Relaxed structures: P42/nmc ZrO2(100) on I-43d Sc4C3(110)

2 cells of ZrO2(100) on 1 of Sc4C3(110), with [01-1] along [1-1-1]; the film is strained by +0.0% and −2.2% in the plane and +0.6% along its normal. The learned potential PET-MAD placed the film on the substrate, for up to three pairs of terminations. DFT then relaxed up to 6 Å on each side of the interface, with the rest of the substrate held and the rest of the film rigid, and the same atoms of each slab alone.

The interface (27 C, 44 O, 36 Sc and 22 Zr atoms), relaxed in r2SCAN+rVV10:
129
Lattice="6.2301 0 0 -2.0767 5.8738 0 0 0 56" pbc="T T F"
Sc 3.386 3.033 6.947
Sc 0.646 5.035 7.308
C -0.816 3.442 7.429
C 2.42 1.276 8.087
C 2.549 4.554 8.482
Sc 0.203 0.145 8.726
Sc 1.414 2.843 9.314
Sc 4.632 3.063 9.415
Sc 3.335 0.302 9.868
C -0.601 4.885 10.195
C 5.665 1.365 10.511
C 2.592 2.56 11.252
Sc 3.342 4.703 11.419
Sc 1.229 0.863 11.86
Sc 0.237 3.838 11.93
Sc 4.362 1.763 12.402
C 1.557 5.507 12.527
C -1.557 4.405 13.163
C 0.519 1.836 13.799
Sc 2.285 3.232 13.924
Sc 2.49 0 14.435
Sc 5.604 0 14.435
Sc -0.83 3.232 14.946
C 3.634 1.836 15.071
C 1.558 4.405 15.706
C -1.558 5.507 16.342
Sc 1.247 1.763 16.468
Sc 4.362 0.879 16.978
Sc 3.324 3.816 16.978
Sc 0.208 4.7 17.489
C -0.519 2.57 17.614
C 2.596 1.468 18.25
C 2.596 4.772 18.886
Sc 0.209 0.295 19.011
Sc 1.451 2.937 19.522
Sc 4.566 2.937 19.522
Sc 3.324 0.295 20.032
C -0.519 4.772 20.157
C -0.519 1.468 20.793
C 2.596 2.57 21.429
Sc 3.324 4.7 21.554
Sc 1.247 0.879 22.065
Sc 0.209 3.816 22.065
Sc 4.362 1.763 22.576
C 1.557 5.507 22.701
C -1.557 4.405 23.337
C 0.519 1.836 23.973
Sc 2.287 3.221 24.104
Sc 2.505 0.005 24.641
Sc 5.599 0.021 24.601
Sc -0.809 3.262 25.077
C 3.659 1.851 25.278
C 1.507 4.338 25.87
C -1.535 5.451 26.437
Sc 1.213 1.735 26.661
Sc 3.364 3.892 27.073
Sc 4.293 0.936 27.242
Sc 0.198 4.645 27.719
C -0.435 2.48 28.093
C 2.445 1.117 28.373
C 2.484 4.952 28.836
Sc 0.168 0.4 29.092
Sc 2.075 2.896 29.516
O -0.583 5.015 29.95
Zr 3.399 0.069 30.388
O 5.668 1.039 30.827
O 3.343 2.242 30.945
Zr -1.018 3.162 30.858
O 1.093 3.706 31.052
O 4.041 4.278 32.356
O 1.9 5.653 32.613
Zr 2.181 3.313 32.727
Zr -0.083 0.462 32.803
O 1.8 1.249 32.824
O -0.381 2.612 32.771
Zr 3.076 0.364 34.392
O 3.291 2.51 34.449
Zr -1.043 3.327 34.55
O 1.184 3.937 34.474
O -0.953 5.373 34.5
O 5.26 0.949 34.567
Zr -0.043 0.367 36.315
O 1.838 1.241 36.316
O -0.24 2.714 36.315
Zr 2.033 3.304 36.315
O 3.915 4.178 36.316
O 1.837 5.651 36.315
Zr 3.073 0.362 38.125
O 5.347 0.957 38.125
O 3.267 2.427 38.126
Zr -1.08 3.299 38.125
O 1.194 3.894 38.125
O -0.886 5.364 38.126
Zr -0.043 0.367 39.933
O 1.838 1.241 39.935
O -0.24 2.714 39.934
Zr 2.033 3.304 39.933
O 3.915 4.178 39.935
O 1.837 5.651 39.934
Zr 3.073 0.362 41.743
O 5.347 0.957 41.744
O 3.267 2.427 41.744
Zr -1.08 3.299 41.743
O 1.194 3.894 41.744
O -0.886 5.364 41.744
Zr -0.043 0.367 43.552
O 1.838 1.241 43.553
O -0.24 2.714 43.552
Zr 2.033 3.304 43.552
O 3.915 4.178 43.553
O 1.837 5.651 43.552
Zr 3.032 0.393 45.26
O 3.288 2.418 45.266
Zr -1.121 3.33 45.26
O -0.866 5.354 45.266
O 5.363 0.958 45.394
O 1.21 3.894 45.394
O 1.688 1.349 47.198
O -0.37 2.806 47.176
O 3.765 4.285 47.198
O 1.706 5.743 47.176
Zr 5.914 0.562 47.429
Zr 1.761 3.499 47.429
Zr 2.767 0.585 48.751
Zr 4.844 3.522 48.751
O 4.873 1.3 49.017
O 0.72 4.236 49.017
O 2.889 2.701 49.07
O -1.264 5.638 49.07

The strained slab of P42/nmc ZrO2(100) alone (44 O and 22 Zr atoms), relaxed in r2SCAN+rVV10:
66
Lattice="6.2301 0 0 -2.0767 5.8738 0 0 0 32" pbc="T T F"
O 4.896 1.295 6.929
O 2.908 2.699 6.88
O 0.742 4.23 6.929
O -1.246 5.638 6.879
Zr 2.795 0.576 7.185
Zr 4.874 3.513 7.185
Zr 5.944 0.553 8.514
Zr 1.791 3.49 8.514
O 1.725 1.333 8.749
O 3.802 4.27 8.748
O -0.334 2.789 8.754
O 1.743 5.726 8.753
O 5.372 0.958 10.541
O 1.219 3.896 10.541
Zr 3.052 0.393 10.664
O 3.298 2.423 10.661
Zr -1.101 3.33 10.665
O -0.856 5.36 10.661
Zr -0.023 0.364 12.381
O 1.858 1.238 12.382
O -0.22 2.711 12.381
Zr 2.054 3.301 12.381
O 3.935 4.175 12.382
O 1.857 5.648 12.381
Zr 3.093 0.359 14.191
O 5.367 0.954 14.191
O 3.288 2.425 14.192
Zr -1.06 3.296 14.191
O 1.214 3.891 14.191
O -0.866 5.361 14.192
Zr -0.023 0.364 15.999
O 1.858 1.238 16.001
O -0.22 2.711 16
Zr 2.054 3.301 15.999
O 3.935 4.175 16.001
O 1.857 5.648 16
Zr 3.093 0.359 17.809
O 5.367 0.954 17.81
O 3.288 2.425 17.81
Zr -1.06 3.296 17.809
O 1.214 3.891 17.81
O -0.866 5.361 17.81
Zr -0.023 0.364 19.618
O 1.858 1.238 19.619
O -0.22 2.711 19.618
Zr 2.054 3.301 19.618
O 3.935 4.175 19.619
O 1.857 5.648 19.618
Zr 3.053 0.391 21.326
O 3.308 2.415 21.332
Zr -1.101 3.328 21.326
O -0.846 5.352 21.332
O 5.383 0.955 21.46
O 1.23 3.892 21.46
O -0.35 2.803 23.242
O 1.727 5.74 23.242
O 1.709 1.346 23.264
O 3.785 4.283 23.264
Zr 5.934 0.559 23.495
Zr 1.781 3.496 23.495
Zr 2.787 0.583 24.817
Zr 4.864 3.519 24.817
O 4.893 1.297 25.083
O 2.91 2.698 25.136
O 0.74 4.234 25.083
O -1.244 5.635 25.136

The interface (27 C, 44 O, 36 Sc and 22 Zr atoms), relaxed in r2SCAN+rVV10:
129
Lattice="6.2301 0 0 -2.0767 5.8738 0 0 0 56" pbc="T T F"
Sc 1.478 2.599 6.855
Sc 4.275 0.554 7.15
C -0.371 1.999 7.583
C 2.622 1.504 8.254
C 2.661 4.795 8.668
Sc 0.372 0.299 8.91
Sc 4.585 2.975 9.147
Sc 1.463 3.024 9.555
Sc 3.33 0.227 9.953
C -0.537 4.737 10.174
C 5.703 1.443 10.694
C 2.549 2.607 11.412
Sc 3.385 4.689 11.449
Sc 1.235 0.864 11.968
Sc 0.209 3.796 12.01
Sc 4.362 1.763 12.473
C 1.557 5.507 12.598
C -1.557 4.405 13.234
C 0.519 1.836 13.87
Sc 2.285 3.232 13.995
Sc 2.49 0 14.505
Sc 5.604 0 14.505
Sc -0.83 3.232 15.016
C 3.634 1.836 15.141
C 1.558 4.405 15.777
C -1.558 5.507 16.413
Sc 1.247 1.763 16.538
Sc 4.362 0.879 17.049
Sc 3.324 3.816 17.049
Sc 0.208 4.7 17.559
C -0.519 2.57 17.685
C 2.596 1.468 18.32
C 2.596 4.772 18.956
Sc 0.209 0.295 19.081
Sc 1.451 2.937 19.592
Sc 4.566 2.937 19.592
Sc 3.324 0.295 20.103
C -0.519 4.772 20.228
C -0.519 1.468 20.864
C 2.596 2.57 21.5
Sc 3.324 4.7 21.625
Sc 1.247 0.879 22.136
Sc 0.209 3.816 22.136
Sc 4.362 1.763 22.646
C 1.557 5.507 22.771
C -1.557 4.405 23.407
C 0.519 1.836 24.043
Sc 2.273 3.234 24.22
Sc 5.591 0.012 24.636
Sc 0.394 5.856 24.713
Sc -0.829 3.229 25.168
C 3.613 1.83 25.348
C 1.575 4.407 26.093
C -1.447 5.462 26.338
Sc 1.192 1.758 26.704
Sc 4.245 0.872 27.244
Sc 3.545 3.877 27.163
C -0.575 2.554 27.798
Sc 0.005 4.777 27.799
C 2.376 1.163 28.592
C 3.332 4.755 29.151
Sc -0.049 0.863 29.406
Sc 1.809 3.225 29.382
O 0.378 4.406 30.124
Zr 4.636 3.799 30.638
Zr 3.015 0.574 30.813
O 4.913 1.629 30.842
O 0.867 0.119 31.055
O 2.638 2.744 31.05
O 2.127 5.468 32.486
O 4.23 4.085 32.714
Zr -0.107 0.598 32.792
O 2.224 1.149 32.861
O 0.148 2.649 32.874
Zr 2.038 3.413 32.924
O 4.923 1.356 34.524
Zr -1.098 3.488 34.515
Zr 3.028 0.528 34.597
O 2.939 2.882 34.644
O 0.843 4.344 34.606
O -1.313 5.764 34.577
Zr -0.06 0.531 36.403
O 2.219 1.128 36.403
O 0.137 2.596 36.404
Zr 2.017 3.468 36.403
O 4.295 4.065 36.403
O 2.214 5.533 36.404
Zr 3.05 0.53 38.212
O 4.933 1.402 38.214
O 2.853 2.872 38.213
Zr -1.103 3.467 38.212
O 0.779 4.339 38.214
O -1.3 5.809 38.213
Zr -0.06 0.531 40.021
O 2.219 1.128 40.022
O 0.137 2.596 40.022
Zr 2.017 3.468 40.021
O 4.295 4.065 40.022
O 2.214 5.533 40.022
Zr 3.05 0.53 41.831
O 4.933 1.402 41.832
O 2.853 2.872 41.832
Zr -1.103 3.467 41.831
O 0.779 4.339 41.832
O -1.3 5.809 41.832
Zr -0.06 0.531 43.64
O 2.219 1.128 43.64
O 0.137 2.596 43.641
Zr 2.017 3.468 43.64
O 4.295 4.065 43.64
O 2.214 5.533 43.641
Zr 3.093 0.502 45.348
Zr -1.06 3.439 45.348
O 4.917 1.418 45.353
O 0.763 4.355 45.353
O 2.848 2.888 45.482
O -1.305 5.825 45.482
O 2.349 1.035 47.264
O 0.288 2.49 47.286
O 4.425 3.972 47.264
O 2.365 5.427 47.286
Zr 0.215 0.339 47.517
Zr 2.292 3.276 47.517
Zr 3.363 0.316 48.839
Zr -0.791 3.253 48.839
O 3.334 2.54 49.105
O -0.82 5.477 49.105
O 5.316 1.137 49.158
O 1.163 4.074 49.158
